Relaxed surfaces of CuBe2GaSe4 (I-4)

Miller indices refer to the conventional cell with roughly a = 5.3 Å, c = 10.7 Å. A slab's termination, or an adsorbate's site, needn't be the most stable one. Unless it was free, the lattice is the bulk crystal's, which may come from another functional.

A (102) slab (12 Be, 6 Cu, 6 Ga and 24 Se atoms), relaxed in r2SCAN+rVV10 with the first 16 atoms held:
48
Lattice="5.357 0 0 0 15.1091 0 0 0 23.7799" pbc="T T F"
Se 4.028 13.282 10.847
Se 4.157 1.876 10.985
Be 0 3.756 10.962
Se 4.008 5.53 11.044
Ga 0 7.533 10.962
Se 3.878 9.445 10.97
Cu 0 11.31 10.962
Be 0 15.088 10.962
Se 1.349 3.828 12.736
Cu 2.678 1.857 12.85
Be 2.678 5.634 12.85
Se 1.479 7.531 12.873
Be 2.678 9.411 12.85
Se 1.329 11.185 12.933
Ga 2.678 13.188 12.85
Se 1.2 15.1 12.859
Se 4.153 5.692 6.876
Se 3.913 2.084 6.966
Se 3.836 13.202 7.088
Se 3.901 9.276 7.201
Cu 4.941 0.088 7.611
Be 4.957 3.871 7.636
Be 5.004 7.44 7.666
Ga 4.979 11.301 7.792
Cu 2.88 5.63 8.896
Ga 2.71 1.888 9.004
Se 1.368 7.554 8.984
Be 2.723 13.276 9.014
Se 1.241 3.837 9.105
Be 2.65 9.371 9.066
Se 1.546 11.319 9.133
Se 1.339 15.001 9.143
Se 4.047 9.443 14.626
Ga 5.331 3.721 14.733
Se 3.942 5.708 14.717
Se 4.031 1.716 14.793
Be 5.352 11.334 14.806
Se 4.141 13.191 14.78
Be 0.079 15.039 14.839
Cu 0.204 7.567 14.937
Be 2.32 1.806 16.099
Ga 2.168 9.306 16.111
Be 2.351 5.582 16.157
Cu 2.245 13.152 16.168
Se 1.237 0.088 16.674
Se 1.39 3.723 16.692
Se 1.039 11.241 16.755
Se 1.391 7.289 17.024

A (110) slab (12 Be, 6 Cu, 6 Ga and 24 Se atoms), relaxed in r2SCAN+rVV10:
48
Lattice="7.5759 0 0 0 10.6534 0 0 0 25.5039" pbc="T T F"
Se 3.728 9.41 7.068
Ga 1.207 9.145 7.541
Se 5.355 3.351 7.681
Be 3.797 7.623 8.215
Se 2.03 1.473 8.685
Se 5.877 6.839 8.685
Be 3.73 0.072 8.849
Se 1.991 6.685 8.917
Cu 0.104 0.142 8.993
Be 6.309 4.704 9.026
Se 5.619 1.375 9.09
Cu 4.005 5.254 9.092
Ga 1.84 2.572 10.758
Se 7.399 3.977 10.769
Be 2.031 7.941 10.765
Ga 5.712 8.002 10.83
Se 3.748 9.426 10.758
Se 0.157 9.337 10.881
Be 5.666 2.585 11.002
Se 3.85 3.937 11.056
Se 2.013 6.665 12.641
Se 5.771 1.248 12.735
Cu 0.043 5.345 12.705
Be 0.043 10.629 12.722
Cu 3.745 0.018 12.799
Be 3.745 5.303 12.782
Se 5.593 6.575 12.769
Se 1.775 1.338 12.863
Se 7.514 9.264 14.448
Be 5.698 7.912 14.502
Se 3.63 4.01 14.623
Be 1.757 2.614 14.739
Ga 5.652 2.675 14.674
Se 0.039 4.099 14.746
Ga 1.947 7.899 14.746
Se 3.965 9.303 14.735
Se 5.745 6.702 16.414
Cu 7.359 10.581 16.411
Cu 3.684 5.468 16.511
Be 5.055 10.03 16.477
Se 1.797 1.358 16.587
Be 0.058 5.399 16.654
Se 5.487 1.513 16.819
Se 1.758 6.8 16.819
Be 7.567 2.297 17.289
Se 6.009 8.678 17.823
Ga 2.581 3.818 17.963
Se 0.06 4.083 18.436

A (103) slab (8 Be, 4 Cu, 4 Ga and 16 Se atoms), relaxed in r2SCAN+rVV10 with the first 12 atoms held:
32
Lattice="5.357 0 0 -2.6785 9.6407 0 0 0 25.6227" pbc="T T F"
Be 2.678 8.88 10.77
Se 4.157 1.095 11.164
Be 0 2.943 11.51
Se 4.008 4.666 11.938
Ga 0 6.647 12.25
Se -1.479 8.52 12.633
Cu 2.678 0.711 12.99
Se 1.349 2.667 13.264
Be 2.678 4.415 13.73
Se 1.479 6.271 14.124
Be 2.678 8.119 14.47
Se 4.008 0.201 14.898
Se 3.786 2.134 7.192
Cu -0.118 0.528 7.736
Se -1.222 5.627 7.829
Be -0.436 3.706 8.241
Be -0.266 7.119 8.928
Se -1.288 9.075 8.984
Ga 2.719 1.495 9.258
Se 1.219 3.379 9.668
Cu 2.898 5.177 9.849
Se 1.401 7.068 10.29
Ga 0.021 2.137 15.263
Se 3.952 4.1 15.551
Cu 0.152 5.908 16.147
Se -1.324 7.827 16.21
Be 2.67 0.021 16.8
Be 2.37 3.755 16.983
Se 1.391 1.844 17.184
Ga 2.15 7.47 17.693
Se 1.402 5.285 18.112
Se 1.058 9.237 18.625

A (101) slab (6 Be, 3 Cu, 3 Ga and 12 Se atoms), relaxed in r2SCAN+rVV10 with the first 8 atoms held:
24
Lattice="5.357 0 0 -2.6785 5.9622 0 0 0 27.8986" pbc="T T F"
Se 1.2 1.789 11.856
Ga 0 5.935 12.453
Se -1.349 4.061 13.166
Be 0 2.352 13.65
Se 4.157 0.577 14.267
Be 2.678 4.732 14.846
Se 1.349 2.983 15.31
Cu 2.678 1.149 16.043
Se 1.294 4.336 7.069
Ga 2.284 2.618 8.184
Se 1.245 0.507 8.281
Be 0.035 4.844 8.756
Se -1.119 2.996 9.493
Be 0.002 1.122 10.009
Se 1.328 5.395 10.552
Cu 2.684 3.545 11.2
Se -1.483 5.359 16.672
Ga -0.023 3.539 17.187
Se 4.044 1.605 17.966
Be -2.579 5.892 18.532
Se 1.572 4.032 19.023
Be 2.356 2.004 19.244
Cu -0.071 5.072 20.106
Se 1.095 0.709 20.37
